Relaxed structures: I4/mmm In(101) on I4/mcm Ta5Ge3(101)

12 cells of In(101) on 2 of Ta5Ge3(101), with [11-1] along [010]; the film is strained by +1.1% and −1.4% in the plane and +0.4% along its normal. The learned potential PET-MAD placed the film on the substrate, for up to three pairs of terminations. DFT then relaxed up to 6 Å on each side of the interface, with the rest of the substrate held and the rest of the film rigid, and the same atoms of each slab alone.

The interface (Ge36In60Ta60), relaxed in r2SCAN+rVV10:
156
Lattice="-6.7034 7.5255 0 -8.4484 -7.5255 0 0 0 40.32" pbc="T T F"
Ge -11.983 0.622 7.432
Ge -4.407 0.622 7.432
Ge -11.212 -3.362 7.638
Ge -10.34 4.164 7.638
Ta -7.879 -6.955 7.745
Ta -7.007 0.57 7.745
Ta -9.883 -1.017 7.84
Ta -2.307 -1.017 7.84
Ge -7.477 -2.172 7.999
Ge -6.605 5.353 7.999
Ta -6.135 -4.495 8.123
Ta -5.263 3.03 8.123
Ta -9.797 1.666 8.61
Ta -2.222 1.666 8.61
Ta -12.661 -1.494 9.082
Ta -5.085 -1.494 9.082
Ge -8.322 -5.202 9.728
Ge -7.45 2.324 9.728
Ta -9.615 -2.873 9.907
Ta -8.743 4.652 9.907
Ta -7.841 -0.293 9.998
Ge -11.142 3.542 10.035
Ge -3.566 3.542 10.035
Ta -6.969 7.232 9.998
Ta -12.594 1.222 10.215
Ta -5.018 1.222 10.215
Ge -10.557 -0.449 10.471
Ge -2.981 -0.449 10.471
Ta -6.901 -3.194 10.777
Ta -6.029 4.332 10.777
Ta -9.665 1.854 11.545
Ta -2.089 1.854 11.545
Ge -13.637 -0.916 11.93
Ge -6.061 -0.916 11.93
Ta -11.528 -2.512 12.202
Ta -3.952 -2.512 12.202
Ge -5.387 -4.787 12.333
Ta -8.715 -1.045 12.33
Ge -4.514 2.738 12.333
Ta -7.842 6.481 12.33
Ta -7.828 -5.964 12.452
Ta -6.955 1.561 12.452
Ge -9.183 -3.68 12.711
Ge -8.31 3.845 12.711
Ta -11.539 0.206 13.132
Ta -3.963 0.206 13.132
Ta -6.826 -3.068 13.816
Ta -5.954 4.457 13.816
Ge -9.183 0.818 14.237
Ge -1.607 0.818 14.237
Ta -10.537 3.102 14.496
Ta -2.961 3.102 14.496
Ge -6.267 -5.582 14.619
Ta -9.619 -1.82 14.619
Ta -2.043 -1.82 14.619
Ge -5.395 1.943 14.619
Ta -14.402 -0.341 14.742
Ta -6.826 -0.341 14.742
Ge -12.279 -1.945 15.012
Ge -4.698 -1.943 15.004
Ta -8.695 -4.729 15.416
Ta -7.821 2.805 15.402
Ta -11.414 0.347 16.095
Ta -3.831 0.358 16.086
Ge -7.828 -2.459 16.523
Ge -6.956 5.071 16.524
Ta -5.672 -4.061 16.734
Ta -4.796 3.479 16.74
Ge -7.169 -6.335 16.927
Ge -6.29 1.195 16.908
Ta -10.494 -2.62 16.961
Ta -8.672 0.025 17.031
Ta -1.105 0.024 17.018
Ta -9.629 4.905 16.962
Ge -10.047 2.298 17.304
Ge -2.47 2.298 17.327
Ta -5.714 -1.288 17.646
Ta -13.311 -1.278 17.69
Ta -8.559 -4.575 18.378
Ta -7.68 2.958 18.364
Ge -10.899 -0.707 18.68
Ge -3.32 -0.689 18.676
Ta -12.307 1.576 19.007
Ta -4.701 1.605 18.968
Ta -8.475 -1.755 19.275
Ta -7.654 5.746 19.285
Ge -8.091 -7.014 19.402
Ta -11.351 -3.407 19.366
Ge -6.376 -3.422 19.372
Ge -7.125 0.551 19.376
Ta -10.446 4.1 19.377
Ge -5.529 4.138 19.383
Ta -9.597 1.234 19.889
Ta -2.103 1.261 19.996
Ta -5.477 -1.152 20.411
Ta -12.999 -1.06 20.49
In -9.247 -3.967 21.285
In -8.121 3.296 21.327
In -2.899 -1.535 21.644
In -10.335 -1.213 21.62
In -11.156 2.877 21.907
In -6.973 -6.061 21.98
In -4.04 3.76 22.006
In -7.788 0.225 22.174
In -4.606 0.973 22.151
In -6.713 5.736 22.24
In -6.897 -2.754 22.36
In -1.448 1.11 22.925
In -12.489 -0.881 23.778
In -7.884 3.224 24.443
In -9.938 -3.571 24.591
In -3.649 -2.197 24.627
In -9.458 -0.537 24.847
In -11.021 2.189 24.826
In -6.38 0.513 24.898
In -4.779 3.78 24.961
In -7.557 -5.975 25.051
In -3.323 0.915 25.115
In -7.241 6.233 25.09
In -6.769 -2.813 25.224
In -8.384 -4.227 27.666
In -5.155 -3.6 27.666
In -10.619 -1.718 27.666
In -7.389 -1.091 27.666
In -4.16 -0.464 27.666
In -0.931 0.163 27.666
In -12.853 0.79 27.666
In -9.624 1.417 27.666
In -6.394 2.044 27.666
In -3.165 2.671 27.666
In -8.629 4.553 27.666
In -5.4 5.18 27.666
In -9.812 -5.48 30.308
In -6.582 -4.852 30.308
In -12.046 -2.971 30.308
In -8.817 -2.344 30.308
In -5.587 -1.717 30.308
In -2.358 -1.09 30.308
In -14.281 -0.463 30.308
In -11.051 0.165 30.308
In -7.822 0.792 30.308
In -4.593 1.419 30.308
In -10.056 3.3 30.308
In -6.827 3.927 30.308
In -8.011 -6.099 33.019
In -10.245 -3.59 33.019
In -7.016 -2.963 33.019
In -3.787 -2.336 33.019
In -12.48 -1.082 33.019
In -9.25 -0.455 33.019
In -6.021 0.173 33.019
In -2.792 0.8 33.019
In -11.485 2.054 33.019
In -8.256 2.681 33.019
In -5.026 3.308 33.019
In -7.261 5.817 33.019

The strained slab of I4/mmm In(101) alone (In60), relaxed in r2SCAN+rVV10:
60
Lattice="-6.7034 7.5255 0 -8.4484 -7.5255 0 0 0 24" pbc="T T F"
In -9.763 -5.253 6.673
In -6.539 -4.618 6.673
In -11.995 -2.747 6.67
In -8.77 -2.111 6.669
In -5.538 -1.488 6.67
In -2.311 -0.862 6.673
In -14.229 -0.232 6.671
In -11.004 0.392 6.671
In -7.773 1.026 6.672
In -4.547 1.648 6.67
In -10.009 3.524 6.67
In -6.78 4.164 6.671
In -7.901 -5.83 9.383
In -10.136 -3.323 9.382
In -6.91 -2.691 9.383
In -3.678 -2.072 9.382
In -12.372 -0.817 9.382
In -9.145 -0.185 9.383
In -5.912 0.44 9.383
In -2.684 1.067 9.382
In -11.375 2.32 9.383
In -8.145 2.949 9.383
In -4.917 3.576 9.383
In -7.154 6.086 9.384
In -8.39 -4.003 11.99
In -5.161 -3.376 11.99
In -10.625 -1.494 11.99
In -7.395 -0.867 11.99
In -4.166 -0.24 11.99
In -0.937 0.387 11.99
In -12.859 1.014 11.99
In -9.63 1.641 11.99
In -6.4 2.268 11.99
In -3.171 2.896 11.99
In -8.635 4.777 11.99
In -5.406 5.404 11.99
In -9.818 -5.255 14.632
In -6.588 -4.628 14.632
In -12.052 -2.747 14.632
In -8.823 -2.12 14.632
In -5.594 -1.493 14.632
In -2.364 -0.866 14.632
In -14.287 -0.239 14.632
In -11.057 0.389 14.632
In -7.828 1.016 14.632
In -4.599 1.643 14.632
In -10.063 3.524 14.632
In -6.833 4.151 14.632
In -8.017 -5.875 17.343
In -10.251 -3.366 17.343
In -7.022 -2.739 17.343
In -3.793 -2.112 17.343
In -12.486 -0.858 17.343
In -9.257 -0.23 17.343
In -6.027 0.397 17.343
In -2.798 1.024 17.343
In -11.491 2.278 17.343
In -8.262 2.905 17.343
In -5.032 3.532 17.343
In -7.267 6.041 17.343

The interface (Ge36In60Ta60), relaxed in r2SCAN+rVV10:
156
Lattice="-6.7034 7.5255 0 -8.4484 -7.5255 0 0 0 38.4" pbc="T T F"
Ge -11.344 -3.275 6.523
Ge -3.768 -3.275 6.523
Ta -8.861 -4.019 6.566
Ge -11.989 0.595 6.648
Ge -4.413 0.595 6.648
Ta -7.988 3.506 6.566
Ta -7.922 -6.759 6.839
Ta -7.049 0.767 6.839
Ge -7.279 -1.968 6.851
Ge -6.407 5.558 6.851
Ta -9.767 -1.114 6.994
Ta -2.191 -1.114 6.994
Ta -6.139 -4.413 7.287
Ta -5.266 3.113 7.287
Ta -9.838 1.737 7.76
Ta -2.262 1.737 7.76
Ta -12.649 -1.55 8.305
Ta -5.073 -1.55 8.305
Ge -8.339 -5.22 8.962
Ta -9.677 -2.921 9.037
Ge -7.466 2.306 8.962
Ta -8.804 4.605 9.037
Ta -7.855 -0.316 9.1
Ta -6.982 7.21 9.1
Ge -11.162 3.524 9.198
Ge -3.586 3.524 9.198
Ta -12.63 1.191 9.389
Ta -5.054 1.191 9.389
Ge -10.544 -0.437 9.621
Ge -2.968 -0.437 9.621
Ta -6.92 -3.209 9.989
Ta -6.047 4.317 9.989
Ta -9.663 1.855 10.726
Ta -2.088 1.855 10.726
Ge -13.652 -0.914 11.073
Ge -6.076 -0.914 11.073
Ta -11.539 -2.522 11.379
Ta -3.963 -2.522 11.379
Ge -5.395 -4.805 11.501
Ta -8.746 -1.043 11.501
Ta -1.17 -1.043 11.501
Ge -4.522 2.72 11.501
Ta -7.828 -5.964 11.624
Ta -6.955 1.561 11.624
Ge -9.183 -3.68 11.883
Ge -8.31 3.845 11.883
Ta -11.539 0.206 12.304
Ta -3.963 0.206 12.304
Ta -6.826 -3.068 12.989
Ta -5.954 4.457 12.989
Ge -9.183 0.818 13.41
Ge -1.607 0.818 13.41
Ta -10.537 3.102 13.669
Ta -2.961 3.102 13.669
Ge -6.267 -5.582 13.791
Ta -9.619 -1.82 13.791
Ta -2.043 -1.82 13.791
Ge -5.395 1.943 13.791
Ta -14.382 -0.348 13.884
Ta -6.813 -0.341 13.912
Ge -12.27 -1.951 14.192
Ge -4.698 -1.943 14.175
Ta -8.691 -4.723 14.561
Ta -7.821 2.803 14.585
Ta -11.403 0.351 15.26
Ta -3.842 0.351 15.263
Ge -7.823 -2.456 15.67
Ge -6.93 5.076 15.675
Ta -5.656 -4.048 15.897
Ta -4.792 3.464 15.937
Ge -7.16 -6.351 16.056
Ge -6.299 1.199 16.095
Ta -9.611 4.925 16.136
Ta -10.494 -2.611 16.179
Ta -8.677 0.013 16.209
Ta -1.098 0.016 16.193
Ge -10.009 2.304 16.45
Ge -2.441 2.304 16.441
Ta -13.268 -1.287 16.862
Ta -5.732 -1.28 16.864
Ta -8.5 -4.621 17.515
Ta -7.67 2.921 17.586
Ge -3.396 -0.686 17.848
Ge -10.911 -0.676 17.885
Ta -12.223 1.643 18.076
Ta -4.691 1.656 18.158
Ta -8.551 -1.805 18.402
Ta -7.718 5.816 18.383
Ge -6.375 -3.362 18.502
Ta -10.457 4.057 18.502
Ge -5.521 4.213 18.526
Ta -11.333 -3.579 18.604
Ge -14.541 0.433 18.567
Ge -7.086 0.397 18.568
Ta -1.887 1.172 18.943
Ta -9.556 1.26 19.122
In -8.96 -4.197 20.433
In -8.28 3.804 20.479
In -3.437 -1.088 20.695
In -10.115 -1.471 20.813
In -12.471 0.455 20.794
In -6.665 -1.562 20.906
In -6.353 1.663 20.992
In -11.509 3.225 20.993
In -3.435 2.197 21.092
In -4.544 5.089 21.057
In -7.133 6.969 21.158
In -9.396 1.131 22.125
In -7.369 -5.197 22.639
In -7.524 4.16 23.458
In -7.113 0.127 23.652
In -10.214 -4.769 23.84
In -9.74 -1.756 23.835
In -3.46 -0.978 23.811
In -4.765 1.939 23.856
In -10.462 3.369 23.908
In -6.481 -2.734 23.986
In -4.55 5.008 24.032
In -0.36 -0.182 24.069
In -12.031 0.502 24.063
In -9.092 -5.938 26.621
In -11.326 -3.429 26.621
In -8.097 -2.802 26.621
In -4.868 -2.175 26.621
In -13.561 -0.921 26.621
In -10.331 -0.294 26.621
In -7.102 0.333 26.621
In -3.873 0.96 26.621
In -12.566 2.215 26.621
In -9.337 2.842 26.621
In -6.107 3.469 26.621
In -8.342 5.977 26.621
In -9.525 -4.055 29.263
In -6.295 -3.428 29.263
In -11.759 -1.546 29.263
In -8.53 -0.919 29.263
In -5.3 -0.292 29.263
In -2.071 0.335 29.263
In -13.993 0.962 29.263
In -10.764 1.589 29.263
In -7.535 2.216 29.263
In -4.306 2.843 29.263
In -9.769 4.725 29.263
In -6.54 5.352 29.263
In -7.724 -4.674 31.974
In -9.958 -2.166 31.974
In -6.729 -1.538 31.974
In -3.499 -0.911 31.974
In -12.193 0.343 31.974
In -8.963 0.97 31.974
In -5.734 1.597 31.974
In -2.505 2.224 31.974
In -11.198 3.479 31.974
In -7.968 4.106 31.974
In -4.739 4.733 31.974
In -6.974 7.241 31.974

The interface (Ge36In60Ta60), relaxed in r2SCAN+rVV10:
156
Lattice="-6.7034 7.5255 0 -8.4484 -7.5255 0 0 0 40.32" pbc="T T F"
Ta -12.715 -1.653 7.246
Ta -5.14 -1.653 7.246
Ge -11.269 -3.674 7.645
Ge -10.396 3.852 7.645
Ge -11.806 0.684 7.738
Ge -4.23 0.685 7.738
Ta -8.826 -4.129 8.02
Ta -7.954 3.397 8.02
Ta -7.7 -6.833 8.347
Ta -6.828 0.693 8.347
Ta -9.964 -1.193 8.407
Ta -2.388 -1.193 8.407
Ge -7.392 -2.037 8.625
Ge -6.519 5.489 8.625
Ta -6.053 -4.481 8.684
Ta -5.18 3.045 8.684
Ta -9.814 1.665 9.204
Ta -2.238 1.665 9.204
Ta -12.563 -1.564 9.859
Ta -4.987 -1.564 9.859
Ge -8.335 -5.23 10.416
Ge -7.463 2.296 10.416
Ta -9.663 -2.919 10.519
Ta -8.79 4.606 10.519
Ta -7.849 -0.298 10.614
Ge -11.129 3.493 10.629
Ge -3.554 3.493 10.629
Ta -6.976 7.228 10.614
Ta -12.625 1.202 10.851
Ta -5.049 1.202 10.851
Ge -10.508 -0.406 11.066
Ge -2.932 -0.406 11.066
Ta -6.925 -3.197 11.396
Ta -6.053 4.329 11.396
Ta -9.658 1.858 12.205
Ta -2.082 1.858 12.205
Ge -13.652 -0.913 12.573
Ge -6.076 -0.913 12.573
Ta -11.539 -2.522 12.833
Ta -3.963 -2.522 12.833
Ge -5.395 -4.805 12.955
Ta -8.746 -1.043 12.955
Ta -1.17 -1.043 12.955
Ge -4.522 2.72 12.955
Ta -7.828 -5.964 13.078
Ta -6.955 1.561 13.078
Ge -9.183 -3.68 13.337
Ge -8.31 3.845 13.337
Ta -11.539 0.206 13.758
Ta -3.963 0.206 13.758
Ta -6.826 -3.068 14.443
Ta -5.954 4.457 14.443
Ge -9.183 0.818 14.864
Ge -1.607 0.818 14.864
Ta -10.539 3.097 15.114
Ta -2.962 3.097 15.116
Ge -12.977 1.932 15.246
Ge -5.404 1.931 15.245
Ta -9.623 -1.83 15.28
Ta -8.752 5.695 15.276
Ta -14.396 -0.354 15.355
Ta -6.821 -0.357 15.361
Ge -12.281 -1.961 15.647
Ge -4.705 -1.962 15.644
Ta -8.698 -4.715 16.041
Ta -7.826 2.809 16.04
Ta -11.41 0.331 16.726
Ta -3.839 0.332 16.722
Ge -7.826 -2.473 17.168
Ge -6.954 5.055 17.164
Ta -5.689 -4.093 17.407
Ta -4.818 3.437 17.398
Ge -7.171 -6.37 17.527
Ge -6.3 1.161 17.533
Ta -10.524 -2.63 17.617
Ta -1.101 -0.003 17.646
Ta -9.653 4.895 17.61
Ta -8.672 -0.002 17.651
Ge -10.024 2.281 17.867
Ge -2.453 2.28 17.871
Ta -13.275 -1.316 18.292
Ta -5.7 -1.313 18.282
Ta -8.558 -4.631 18.965
Ta -7.681 2.894 18.977
Ge -10.969 -0.672 19.35
Ge -3.393 -0.657 19.331
Ta -12.343 1.638 19.615
Ta -4.764 1.663 19.616
Ta -8.635 -1.832 19.893
Ta -7.775 5.702 19.869
Ta -11.33 -3.57 19.987
Ge -6.412 -3.308 19.951
Ge -7.057 0.346 19.989
Ge -14.678 0.363 19.968
Ta -10.445 3.961 19.98
Ge -5.536 4.226 19.958
In -9.595 1.223 20.923
In -2.122 1.233 21.056
In -8.763 -4.034 21.938
In -7.84 3.567 21.966
In -3.383 -1.699 22.222
In -10.781 -1.723 22.308
In -12.863 0.35 22.339
In -5.093 -4.39 22.382
In -5.312 0.547 22.425
In -4.269 3.324 22.511
In -7.77 -1.096 22.624
In -7.072 6.572 22.568
In -8.755 1.395 24.081
In -2.108 1.753 24.421
In -7.338 -4.672 24.477
In -7.827 4.32 24.996
In -11.484 0.116 25.089
In -9.906 -2.689 25.157
In -3.461 -0.968 25.158
In -14.703 -0.012 25.189
In -4.715 4.622 25.174
In -6.608 -1.792 25.292
In -5.883 1.398 25.267
In -10.948 3.312 25.257
In -9.057 -6.227 27.814
In -11.292 -3.718 27.814
In -8.062 -3.091 27.814
In -4.833 -2.464 27.814
In -13.526 -1.21 27.814
In -10.297 -0.583 27.814
In -7.067 0.044 27.814
In -3.838 0.671 27.814
In -12.531 1.926 27.814
In -9.302 2.553 27.814
In -6.073 3.18 27.814
In -8.307 5.689 27.814
In -9.49 -4.344 30.456
In -6.261 -3.717 30.456
In -11.724 -1.835 30.456
In -8.495 -1.208 30.456
In -5.266 -0.581 30.456
In -2.036 0.046 30.456
In -13.959 0.673 30.456
In -10.729 1.3 30.456
In -7.5 1.927 30.456
In -4.271 2.554 30.456
In -9.735 4.436 30.456
In -6.505 5.063 30.456
In -7.689 -4.963 33.167
In -9.924 -2.454 33.167
In -6.694 -1.827 33.167
In -3.465 -1.2 33.167
In -12.158 0.054 33.167
In -8.929 0.681 33.167
In -5.699 1.308 33.167
In -2.47 1.935 33.167
In -11.163 3.19 33.167
In -7.934 3.817 33.167
In -4.704 4.444 33.167
In -6.939 6.952 33.167
